Relaxed structures: P3221 SiO2(10-10) on P4/ncc Sr3SiO5(110)

4 cells of SiO2(10-10) on 1 of Sr3SiO5(110), with [1-210] along [1-10]; the film is strained by +0.2% and +0.1% in the plane and −0.1% along its normal. The learned potential PET-MAD placed the film on the substrate, for up to three pairs of terminations. DFT then relaxed up to 6 Å on each side of the interface, with the rest of the substrate held and the rest of the film rigid, and the same atoms of each slab alone.

The interface (200 O, 76 Si and 48 Sr atoms), relaxed in r2SCAN+rVV10:
324
Lattice="9.7616 0 0 0 10.7872 0 0 0 56" pbc="T T F"
Sr 5.077 8.151 6.601
O 7.12 8.698 6.992
O 7.098 2.834 7.133
Sr 7.771 0.193 7.283
Sr 7.636 5.139 7.439
Sr 4.956 2.614 7.772
O 5.276 6.203 8.007
O 4.321 9.67 8.202
O 0.051 0.911 8.308
O 0.006 4.439 8.341
O 6.069 0.807 8.982
O 3.73 4.256 9.177
Si 4.945 5.325 9.371
Si 4.733 10.724 9.39
Sr 1.747 2.79 9.53
Sr 6.831 8.172 9.518
Sr 8.052 2.581 9.578
Si 9.751 5.402 9.648
O 8.455 6.396 9.578
Si 0.106 0.001 9.654
O 3.62 1.11 9.669
O 6.244 4.34 9.655
Sr 2.94 8.051 9.672
O 1.29 9.719 9.837
O 8.436 10.006 9.844
O 1.313 6.277 9.962
O 4.702 6.388 10.587
O 5.005 9.794 10.712
O 0.271 1.13 10.84
O 9.517 4.33 10.877
Sr 4.853 2.706 11.329
Sr 9.745 8.091 11.308
Sr 2.423 0.048 11.929
O 7.274 2.366 11.932
Sr 7.34 5.355 11.905
O 2.456 3 11.951
Sr 2.447 5.46 12.037
O 7.282 7.873 11.984
O 2.506 8.277 12.038
Sr 7.285 10.704 12.019
Sr 0 2.697 12.602
Sr 4.881 8.09 12.602
O 4.632 0.995 13.138
O 5.129 4.399 13.138
O 0.248 6.388 13.138
O 9.513 9.792 13.138
O 1.274 0.995 14.163
O 8.488 4.399 14.163
O 3.607 6.388 14.163
O 6.154 9.792 14.163
Si 0 0 14.412
Si 4.881 0 14.412
Sr 3.071 2.697 14.412
Sr 6.69 2.697 14.412
Si 0 5.394 14.412
Si 4.881 5.394 14.412
Sr 1.81 8.09 14.412
Sr 7.952 8.09 14.412
O 8.488 0.995 14.66
O 1.274 4.399 14.66
O 6.154 6.388 14.66
O 3.607 9.792 14.66
O 5.129 0.995 15.685
O 4.632 4.399 15.685
O 9.513 6.388 15.685
O 0.248 9.792 15.685
Sr 0 2.697 16.221
Sr 4.881 8.09 16.221
Sr 7.321 0.075 16.852
O 2.44 2.415 16.852
O 7.321 2.979 16.852
Sr 2.44 5.318 16.852
Sr 7.321 5.469 16.852
O 2.44 7.809 16.852
O 7.321 8.372 16.852
Sr 2.44 10.712 16.852
Sr 4.881 2.697 17.483
Sr 0 8.09 17.483
O 9.513 0.995 18.019
O 0.248 4.399 18.019
O 5.129 6.388 18.019
O 4.632 9.792 18.019
O 6.154 0.995 19.044
O 3.607 4.399 19.044
O 8.488 6.388 19.044
O 1.274 9.792 19.044
Si 0 0 19.293
Si 4.881 0 19.293
Sr 1.81 2.697 19.293
Sr 7.952 2.697 19.293
Si 0 5.394 19.293
Si 4.881 5.394 19.293
Sr 3.071 8.09 19.293
Sr 6.69 8.09 19.293
O 3.607 0.995 19.541
O 6.154 4.399 19.541
O 1.274 6.388 19.541
O 8.488 9.792 19.541
O 0.248 0.995 20.566
O 9.513 4.399 20.566
O 4.632 6.388 20.566
O 5.129 9.792 20.566
Sr 4.881 2.724 21.069
Sr 9.744 8.069 21.093
Sr 2.43 5.465 21.649
Sr 2.484 0.07 21.686
O 2.447 3.034 21.721
O 7.382 7.848 21.718
O 2.375 8.329 21.683
Sr 7.344 10.745 21.658
O 7.345 2.447 21.82
Sr 7.282 5.299 21.852
Sr 0.035 2.739 22.437
Sr 4.856 8.083 22.417
O 4.633 1.009 22.735
O 0.241 6.176 22.885
O 5.081 4.266 22.967
O 9.525 9.802 23.11
O 1.46 1.045 23.764
O 6.274 9.99 23.757
O 3.44 6.243 23.881
Si 4.884 0.004 24.009
O 6.061 6.468 24.009
Sr 1.821 8.088 23.977
Sr 7.783 8.106 24.032
Sr 3.183 2.747 24.073
Si 4.843 5.41 24.149
O 3.692 9.674 24.146
Sr 6.682 2.567 24.181
O 8.437 4.403 24.198
Si 0.217 0.11 24.269
Si 9.733 5.398 24.308
O 8.808 1.196 24.641
O 1.166 4.316 24.728
O 4.806 1.035 25.271
O 9.685 6.661 25.37
O 4.623 4.521 25.492
O 0.804 9.961 25.49
Sr 9.637 2.835 26.338
Sr 2.568 5.246 26.483
Sr 3.116 10.525 26.459
Sr 9.746 8.419 27.034
O 2.183 2.726 27.355
O 2.222 7.751 27.544
O 0.194 4.73 27.894
O 9.047 10.373 28.039
O 4.754 10.02 28.146
O 7.738 1.862 28.476
O 5.764 4.029 28.562
O 3.994 6.258 28.657
Si 2.011 2.192 28.852
O 2.847 0.802 29.032
Si 8.935 0.774 29.033
O 8.871 6.934 28.96
Si 2.667 7.268 28.989
O 0.434 1.811 29.119
Si 6.473 2.637 29.17
Si 0.151 5.551 29.208
Si 4.402 0.259 29.265
O 5.284 1.623 29.388
Si 5.086 5.28 29.361
O 1.552 6.236 29.652
O 6.356 6.266 29.732
Si 7.535 7.253 29.71
O 2.441 3.248 30.066
O 2.764 8.463 30.093
O 7.329 8.686 30.278
O 9.118 4.978 30.522
O 8.776 0.092 30.579
O 7.115 3.148 30.551
O 4.44 4.869 30.762
O 4.419 10.448 30.792
Si 3.335 3.801 31.292
Si 3.49 9.253 31.319
Si 8.313 9.523 31.314
Si 8.296 3.847 31.35
O 4.239 2.635 31.938
O 9.328 2.76 31.913
O 4.436 8.094 31.924
O 9.315 8.322 31.869
O 2.49 4.56 32.457
O 7.471 4.563 32.525
O 2.524 9.908 32.476
O 7.376 9.906 32.552
O 1.532 1.519 33.069
O 6.413 1.535 33.076
O 1.511 6.918 33.058
O 6.426 6.917 33.056
Si 0.064 2.133 33.301
Si 4.923 2.128 33.292
Si 4.948 7.52 33.313
Si 0.044 7.563 33.265
Si 2.497 0.339 33.594
Si 7.378 0.339 33.594
Si 2.497 5.733 33.594
Si 7.378 5.733 33.594
O 3.974 0.946 33.819
O 8.855 0.946 33.819
O 3.974 6.339 33.819
O 8.855 6.339 33.819
O 0.086 3.327 34.387
O 4.966 3.327 34.387
O 0.086 8.721 34.387
O 4.966 8.721 34.387
O 1.954 5.123 34.984
O 6.835 5.123 34.984
O 1.954 10.517 34.984
O 6.835 10.517 34.984
Si 1.018 3.933 35.553
Si 5.899 3.933 35.553
Si 1.018 9.327 35.553
Si 5.899 9.327 35.553
O 1.954 2.744 36.123
O 6.835 2.744 36.123
O 1.954 8.137 36.123
O 6.835 8.137 36.123
O 0.085 4.542 36.718
O 4.965 4.542 36.718
O 0.085 9.935 36.718
O 4.965 9.935 36.718
O 3.974 1.529 37.289
O 8.855 1.529 37.289
O 3.974 6.922 37.289
O 8.855 6.922 37.289
Si 2.497 2.135 37.513
Si 7.378 2.135 37.513
Si 2.497 7.529 37.513
Si 7.378 7.529 37.513
Si 0.056 0.339 37.812
Si 4.937 0.339 37.812
Si 0.056 5.733 37.812
Si 4.937 5.733 37.812
O 1.534 0.946 38.036
O 6.415 0.946 38.036
O 1.534 6.339 38.036
O 6.415 6.339 38.036
O 2.526 3.327 38.605
O 7.407 3.327 38.605
O 2.526 8.721 38.605
O 7.407 8.721 38.605
O 4.394 5.123 39.202
O 9.275 5.123 39.202
O 4.394 10.517 39.202
O 9.275 10.517 39.202
Si 3.459 3.933 39.771
Si 8.339 3.933 39.771
Si 3.459 9.327 39.771
Si 8.339 9.327 39.771
O 4.394 2.744 40.341
O 9.275 2.744 40.341
O 4.394 8.137 40.341
O 9.275 8.137 40.341
O 2.525 4.542 40.936
O 7.406 4.542 40.936
O 2.525 9.935 40.936
O 7.406 9.935 40.936
O 1.534 1.529 41.507
O 6.414 1.529 41.507
O 1.534 6.922 41.507
O 6.414 6.922 41.507
Si 0.057 2.135 41.731
Si 4.938 2.135 41.731
Si 0.057 7.529 41.731
Si 4.938 7.529 41.731
Si 2.497 0.339 42.03
Si 7.378 0.339 42.03
Si 2.497 5.733 42.03
Si 7.378 5.733 42.03
O 3.974 0.946 42.254
O 8.855 0.946 42.254
O 3.974 6.339 42.254
O 8.855 6.339 42.254
O 0.086 3.327 42.823
O 4.966 3.327 42.823
O 0.086 8.721 42.823
O 4.966 8.721 42.823
O 1.956 5.125 43.423
O 6.837 5.125 43.423
O 1.956 10.519 43.423
O 6.837 10.519 43.423
Si 1.013 3.942 43.987
Si 5.893 3.942 43.987
Si 1.013 9.335 43.987
Si 5.893 9.335 43.987
O 1.934 2.756 44.587
O 6.815 2.756 44.587
O 1.934 8.15 44.587
O 6.815 8.15 44.587
O 0.074 4.551 45.148
O 4.954 4.551 45.148
O 0.074 9.945 45.148
O 4.954 9.945 45.148
O 3.943 1.525 45.742
O 8.824 1.525 45.742
O 3.943 6.919 45.742
O 8.824 6.919 45.742
Si 2.468 2.136 45.971
Si 7.349 2.136 45.971
Si 2.468 7.529 45.971
Si 7.349 7.529 45.971
Si 0.03 0.338 46.25
Si 4.911 0.338 46.25
Si 0.03 5.731 46.25
Si 4.911 5.731 46.25
O 1.493 0.965 46.498
O 6.374 0.965 46.498
O 1.493 6.358 46.498
O 6.374 6.358 46.498
O 2.56 3.329 47.073
O 7.441 3.329 47.073
O 2.56 8.723 47.073
O 7.441 8.723 47.073
O 4.375 5.1 47.638
O 9.255 5.1 47.638
O 4.375 10.494 47.638
O 9.255 10.494 47.638
Si 3.661 3.767 48.177
Si 8.541 3.767 48.177
Si 3.661 9.161 48.177
Si 8.541 9.161 48.177
O 4.023 3.014 49.429
O 8.904 3.014 49.429
O 4.023 8.407 49.429
O 8.904 8.407 49.429

The strained slab of P3221 SiO2(10-10) alone (120 O and 60 Si atoms), relaxed in r2SCAN+rVV10:
180
Lattice="9.7616 0 0 0 10.7872 0 0 0 35.84" pbc="T T F"
O 4.348 10.319 7.113
O 9.229 10.318 7.113
O 3.99 6.158 7.823
O 8.871 6.158 7.823
O 2.543 1.483 7.926
O 7.425 1.483 7.926
O 0.593 3.653 7.863
O 5.474 3.653 7.863
Si 3.832 0.413 8.239
Si 8.713 0.412 8.239
Si 0.158 5.056 8.46
Si 5.039 5.056 8.46
Si 1.337 2.278 8.584
Si 6.219 2.278 8.584
O 1.478 5.827 8.936
O 6.358 5.827 8.936
O 0.059 1.443 9
O 4.94 1.444 9
Si 2.944 6.426 9.054
Si 7.825 6.427 9.054
O 3.411 10.369 9.658
O 8.293 10.369 9.658
O 3.905 5.008 9.83
O 8.786 5.008 9.83
O 2.756 7.805 9.807
O 7.636 7.805 9.807
O 2.041 3.047 9.879
O 6.922 3.048 9.879
Si 3.168 3.732 10.739
Si 8.049 3.732 10.739
Si 3.304 9.161 10.654
Si 8.185 9.16 10.654
O 4.335 2.819 11.328
O 9.216 2.819 11.328
O 4.573 8.343 11.305
O 9.454 8.343 11.306
O 2.439 4.562 11.891
O 7.32 4.562 11.891
O 2.52 9.832 11.952
O 7.401 9.832 11.952
O 1.523 1.532 12.438
O 6.403 1.532 12.438
O 1.526 6.915 12.452
O 6.406 6.915 12.452
Si 0.045 2.144 12.677
Si 4.926 2.144 12.677
Si 0.064 7.568 12.667
Si 4.945 7.568 12.666
Si 2.494 0.344 12.978
Si 7.375 0.344 12.978
Si 2.494 5.738 12.978
Si 7.375 5.738 12.978
O 3.972 0.951 13.202
O 8.852 0.951 13.202
O 3.972 6.344 13.202
O 8.852 6.344 13.202
O 0.083 3.332 13.771
O 4.964 3.332 13.771
O 0.083 8.726 13.771
O 4.964 8.726 13.771
O 1.951 5.128 14.368
O 6.832 5.128 14.368
O 1.951 10.522 14.368
O 6.832 10.522 14.368
Si 1.016 3.938 14.937
Si 5.896 3.938 14.937
Si 1.016 9.332 14.937
Si 5.896 9.332 14.937
O 1.952 2.749 15.507
O 6.832 2.749 15.507
O 1.952 8.143 15.507
O 6.832 8.143 15.507
O 0.082 4.547 16.102
O 4.963 4.547 16.102
O 0.082 9.941 16.102
O 4.963 9.941 16.102
O 3.971 1.534 16.673
O 8.852 1.534 16.673
O 3.971 6.927 16.673
O 8.852 6.927 16.673
Si 2.495 2.14 16.897
Si 7.375 2.14 16.897
Si 2.495 7.534 16.897
Si 7.375 7.534 16.897
Si 0.054 0.344 17.196
Si 4.935 0.344 17.196
Si 0.054 5.738 17.196
Si 4.935 5.738 17.196
O 1.531 0.951 17.42
O 6.412 0.951 17.42
O 1.531 6.344 17.42
O 6.412 6.344 17.42
O 2.523 3.332 17.989
O 7.404 3.332 17.989
O 2.523 8.726 17.989
O 7.404 8.726 17.989
O 4.392 5.128 18.586
O 9.273 5.128 18.586
O 4.392 10.522 18.586
O 9.273 10.522 18.586
Si 3.456 3.938 19.155
Si 8.337 3.938 19.155
Si 3.456 9.332 19.155
Si 8.337 9.332 19.155
O 4.392 2.749 19.725
O 9.273 2.749 19.725
O 4.392 8.143 19.725
O 9.273 8.143 19.725
O 2.523 4.547 20.32
O 7.403 4.547 20.32
O 2.523 9.941 20.32
O 7.403 9.941 20.32
O 1.531 1.534 20.89
O 6.412 1.534 20.89
O 1.531 6.927 20.89
O 6.412 6.927 20.89
Si 0.054 2.14 21.115
Si 4.935 2.14 21.115
Si 0.054 7.534 21.115
Si 4.935 7.534 21.115
Si 2.494 0.344 21.414
Si 7.375 0.344 21.414
Si 2.494 5.738 21.414
Si 7.375 5.738 21.414
O 3.972 0.951 21.638
O 8.852 0.951 21.638
O 3.972 6.344 21.638
O 8.852 6.344 21.638
O 0.083 3.332 22.207
O 4.964 3.332 22.207
O 0.083 8.726 22.207
O 4.964 8.726 22.207
O 1.954 5.13 22.807
O 6.835 5.13 22.807
O 1.954 10.524 22.807
O 6.835 10.524 22.807
Si 1.01 3.947 23.37
Si 5.891 3.947 23.37
Si 1.01 9.34 23.37
Si 5.891 9.34 23.37
O 1.932 2.761 23.97
O 6.813 2.761 23.97
O 1.932 8.155 23.97
O 6.813 8.155 23.97
O 0.071 4.556 24.532
O 4.952 4.556 24.532
O 0.071 9.95 24.532
O 4.952 9.95 24.532
O 3.94 1.53 25.126
O 8.821 1.53 25.126
O 3.94 6.924 25.126
O 8.821 6.924 25.126
Si 2.466 2.141 25.355
Si 7.346 2.141 25.355
Si 2.466 7.535 25.355
Si 7.346 7.535 25.355
Si 0.028 0.343 25.634
Si 4.909 0.343 25.634
Si 0.028 5.736 25.634
Si 4.909 5.736 25.634
O 1.49 0.97 25.882
O 6.371 0.97 25.882
O 1.49 6.363 25.882
O 6.371 6.363 25.882
O 2.558 3.334 26.457
O 7.439 3.334 26.457
O 2.558 8.728 26.457
O 7.439 8.728 26.457
O 4.372 5.105 27.022
O 9.253 5.105 27.022
O 4.372 10.499 27.022
O 9.253 10.499 27.022
Si 3.658 3.772 27.56
Si 8.539 3.772 27.56
Si 3.658 9.166 27.56
Si 8.539 9.166 27.56
O 4.021 3.019 28.812
O 8.902 3.019 28.812
O 4.021 8.413 28.812
O 8.902 8.413 28.812

The interface (200 O, 76 Si and 48 Sr atoms), relaxed in r2SCAN+rVV10:
324
Lattice="9.7616 0 0 0 10.7872 0 0 0 56" pbc="T T F"
Sr 5.077 8.151 7.243
O 7.12 8.698 7.634
O 7.098 2.834 7.775
Sr 7.771 0.193 7.924
Sr 7.636 5.139 8.08
Sr 4.956 2.614 8.414
O 5.276 6.203 8.649
O 4.321 9.67 8.843
O 0.051 0.911 8.949
O 0.006 4.439 8.983
O 6.069 0.807 9.624
O 3.73 4.256 9.819
Si 4.945 5.325 10.013
Si 4.733 10.724 10.032
Sr 8.052 2.581 10.219
Sr 1.747 2.79 10.171
O 8.455 6.396 10.219
Sr 6.831 8.172 10.159
Si 0.106 0.001 10.295
O 3.62 1.11 10.311
O 6.244 4.34 10.296
Si 9.751 5.402 10.29
Sr 2.94 8.051 10.314
O 1.29 9.719 10.478
O 8.436 10.006 10.485
O 1.313 6.277 10.603
O 4.702 6.388 11.228
O 5.005 9.794 11.354
O 0.271 1.13 11.481
O 9.517 4.33 11.519
Sr 9.745 8.091 11.949
Sr 4.853 2.706 11.97
Sr 7.34 5.355 12.546
Sr 2.423 0.048 12.57
O 7.274 2.366 12.574
O 2.456 3 12.593
O 7.282 7.873 12.625
Sr 2.447 5.46 12.678
O 2.506 8.277 12.679
Sr 7.285 10.704 12.66
Sr 0 2.697 13.243
Sr 4.881 8.09 13.243
O 4.632 0.995 13.78
O 5.129 4.399 13.78
O 0.248 6.388 13.78
O 9.513 9.792 13.78
O 1.274 0.995 14.805
O 8.488 4.399 14.805
O 3.607 6.388 14.805
O 6.154 9.792 14.805
Si 0 0 15.053
Si 4.881 0 15.053
Sr 3.071 2.697 15.053
Sr 6.69 2.697 15.053
Si 0 5.394 15.053
Si 4.881 5.394 15.053
Sr 1.81 8.09 15.053
Sr 7.952 8.09 15.053
O 8.488 0.995 15.302
O 1.274 4.399 15.302
O 6.154 6.388 15.302
O 3.607 9.792 15.302
O 5.129 0.995 16.327
O 4.632 4.399 16.327
O 9.513 6.388 16.327
O 0.248 9.792 16.327
Sr 0 2.697 16.863
Sr 4.881 8.09 16.863
Sr 7.321 0.075 17.493
O 2.44 2.415 17.493
O 7.321 2.979 17.493
Sr 2.44 5.318 17.493
Sr 7.321 5.469 17.493
O 2.44 7.809 17.493
O 7.321 8.372 17.493
Sr 2.44 10.712 17.493
Sr 4.881 2.697 18.124
Sr 0 8.09 18.124
O 9.513 0.995 18.66
O 0.248 4.399 18.66
O 5.129 6.388 18.66
O 4.632 9.792 18.66
O 6.154 0.995 19.685
O 3.607 4.399 19.685
O 8.488 6.388 19.685
O 1.274 9.792 19.685
Si 0 0 19.934
Si 4.881 0 19.934
Sr 1.81 2.697 19.934
Sr 7.952 2.697 19.934
Si 0 5.394 19.934
Si 4.881 5.394 19.934
Sr 3.071 8.09 19.934
Sr 6.69 8.09 19.934
O 3.607 0.995 20.182
O 6.154 4.399 20.182
O 1.274 6.388 20.182
O 8.488 9.792 20.182
O 0.248 0.995 21.207
O 9.513 4.399 21.207
O 4.632 6.388 21.207
O 5.129 9.792 21.207
Sr 4.908 2.707 21.695
Sr 0.005 8.105 21.755
Sr 2.456 5.463 22.321
Sr 2.504 0.092 22.403
O 7.327 2.497 22.41
O 2.422 2.974 22.385
Sr 7.298 5.344 22.423
O 7.403 7.912 22.366
O 2.419 8.354 22.352
Sr 7.335 10.769 22.36
Sr 9.746 2.722 23.002
Sr 4.886 8.119 23.05
O 4.699 1.079 23.471
O 5.017 4.31 23.5
O 0.26 6.332 23.548
O 9.678 9.757 23.787
O 6.228 9.918 24.424
O 6.174 6.422 24.529
O 3.542 6.324 24.561
Si 4.912 0.025 24.716
O 1.402 1.094 24.736
Sr 3.204 2.797 24.724
Si 4.923 5.432 24.699
Sr 1.863 8.138 24.694
O 8.579 4.388 24.768
Sr 7.787 8.108 24.782
O 3.615 9.811 24.78
Si 0.088 0.114 24.942
Sr 6.629 2.705 24.917
Si 0.059 5.447 24.902
O 8.624 1.184 24.954
O 1.326 4.44 25.218
O 4.89 1.004 26.025
O 4.795 4.517 26.038
O 9.759 6.578 26.104
O 0.353 10.116 26.364
Sr 9.744 2.769 26.483
Sr 2.843 0.052 26.959
Sr 2.836 5.472 26.965
O 2.232 2.721 27.399
O 2.363 8.109 27.402
O 7.493 2.788 27.509
O 7.173 8.112 27.53
Sr 9.698 8.275 27.735
Si 7.063 2.149 28.83
Si 2.675 2.824 28.936
Si 6.849 7.493 28.895
Si 2.835 8.212 28.933
O 3.367 1.342 29.225
O 3.43 4.244 29.199
O 3.494 6.725 29.211
O 3.54 9.637 29.191
O 7.775 0.81 29.323
O 7.785 6.285 29.358
O 6.13 2.814 29.908
O 1.341 2.869 29.928
O 1.436 8.243 29.878
O 6.018 8.194 30.02
O 0.076 10.367 30.308
O 0.128 5.121 30.388
Si 3.627 0.294 30.491
Si 3.636 5.628 30.48
O 5.226 5.224 30.644
Si 8.437 0.262 30.724
O 5.21 10.668 30.7
Si 8.438 5.687 30.754
Si 1.167 4.028 31.049
Si 1.185 9.385 31.025
Si 6.053 3.945 31.109
Si 6.014 9.38 31.174
O 7.575 4.46 31.323
O 7.552 9.857 31.341
O 2.501 4.839 31.402
O 2.481 10.245 31.356
O 3.677 6.945 31.631
O 8.55 1.531 31.696
O 3.64 1.571 31.651
O 8.488 6.953 31.735
O 5.515 3.261 32.442
O 0.551 3.373 32.393
O 0.583 8.72 32.363
O 5.489 8.695 32.509
Si 4.489 2.068 32.896
Si 9.425 2.135 32.927
Si 4.487 7.457 32.898
Si 9.419 7.521 32.934
O 0.56 0.914 33.482
O 5.422 0.879 33.488
O 0.554 6.302 33.482
O 5.426 6.269 33.485
O 3.559 2.686 34.077
O 8.44 2.686 34.077
O 3.559 8.079 34.077
O 8.44 8.079 34.077
O 2.568 5.066 34.648
O 7.449 5.066 34.648
O 2.568 10.46 34.648
O 7.449 10.46 34.648
Si 1.091 0.279 34.872
Si 5.972 0.279 34.872
Si 1.091 5.673 34.872
Si 5.972 5.673 34.872
Si 3.531 3.877 35.171
Si 8.412 3.877 35.171
Si 3.531 9.27 35.171
Si 8.412 9.27 35.171
O 0.128 4.483 35.395
O 5.009 4.483 35.395
O 0.128 9.877 35.395
O 5.009 9.877 35.395
O 1.12 1.471 35.964
O 6.001 1.471 35.964
O 1.12 6.865 35.964
O 6.001 6.865 35.964
O 2.988 3.267 36.561
O 7.869 3.267 36.561
O 2.988 8.661 36.561
O 7.869 8.661 36.561
Si 2.053 2.077 37.13
Si 6.933 2.077 37.13
Si 2.053 7.471 37.13
Si 6.933 7.471 37.13
O 2.988 0.888 37.7
O 7.869 0.888 37.7
O 2.988 6.282 37.7
O 7.869 6.282 37.7
O 1.119 2.686 38.295
O 6 2.686 38.295
O 1.119 8.079 38.295
O 6 8.079 38.295
O 0.128 5.066 38.865
O 5.008 5.066 38.865
O 0.128 10.46 38.865
O 5.008 10.46 38.865
Si 3.532 0.279 39.09
Si 8.412 0.279 39.09
Si 3.532 5.673 39.09
Si 8.412 5.673 39.09
Si 1.091 3.877 39.389
Si 5.972 3.877 39.389
Si 1.091 9.27 39.389
Si 5.972 9.27 39.389
O 2.568 4.483 39.613
O 7.449 4.483 39.613
O 2.568 9.877 39.613
O 7.449 9.877 39.613
O 3.56 1.471 40.182
O 8.441 1.471 40.182
O 3.56 6.865 40.182
O 8.441 6.865 40.182
O 0.548 3.267 40.779
O 5.429 3.267 40.779
O 0.548 8.661 40.779
O 5.429 8.661 40.779
Si 4.493 2.077 41.348
Si 9.374 2.077 41.348
Si 4.493 7.471 41.348
Si 9.374 7.471 41.348
O 0.548 0.888 41.918
O 5.429 0.888 41.918
O 0.548 6.282 41.918
O 5.429 6.282 41.918
O 3.559 2.686 42.513
O 8.44 2.686 42.513
O 3.559 8.079 42.513
O 8.44 8.079 42.513
O 2.568 5.066 43.083
O 7.449 5.066 43.083
O 2.568 10.46 43.083
O 7.449 10.46 43.083
Si 1.091 0.279 43.308
Si 5.972 0.279 43.308
Si 1.091 5.673 43.308
Si 5.972 5.673 43.308
Si 3.534 3.869 43.608
Si 8.415 3.869 43.608
Si 3.534 9.263 43.608
Si 8.415 9.263 43.608
O 0.124 4.494 43.851
O 5.005 4.494 43.851
O 0.124 9.888 43.851
O 5.005 9.888 43.851
O 1.093 1.503 44.376
O 5.974 1.503 44.376
O 1.093 6.896 44.376
O 5.974 6.896 44.376
O 3.038 3.198 44.986
O 7.918 3.198 44.986
O 3.038 8.591 44.986
O 7.918 8.591 44.986
Si 2.029 2.079 45.561
Si 6.91 2.079 45.561
Si 2.029 7.473 45.561
Si 6.91 7.473 45.561
O 2.697 0.802 46.255
O 7.578 0.802 46.255
O 2.697 6.196 46.255
O 7.578 6.196 46.255
O 1.106 2.867 46.657
O 5.987 2.867 46.657
O 1.106 8.26 46.657
O 5.987 8.26 46.657
O 4.254 4.63 47.509
O 9.135 4.63 47.509
O 4.254 10.024 47.509
O 9.135 10.024 47.509
Si 0.818 4.085 47.599
Si 5.699 4.085 47.599
Si 0.818 9.478 47.599
Si 5.699 9.478 47.599
Si 3.196 0.492 47.818
Si 8.077 0.492 47.818
Si 3.196 5.885 47.818
Si 8.077 5.885 47.818
O 1.905 4.912 48.363
O 6.786 4.912 48.363
O 1.905 10.306 48.363
O 6.786 10.306 48.363
O 3.686 1.703 48.614
O 8.566 1.703 48.614
O 3.686 7.097 48.614
O 8.566 7.097 48.614
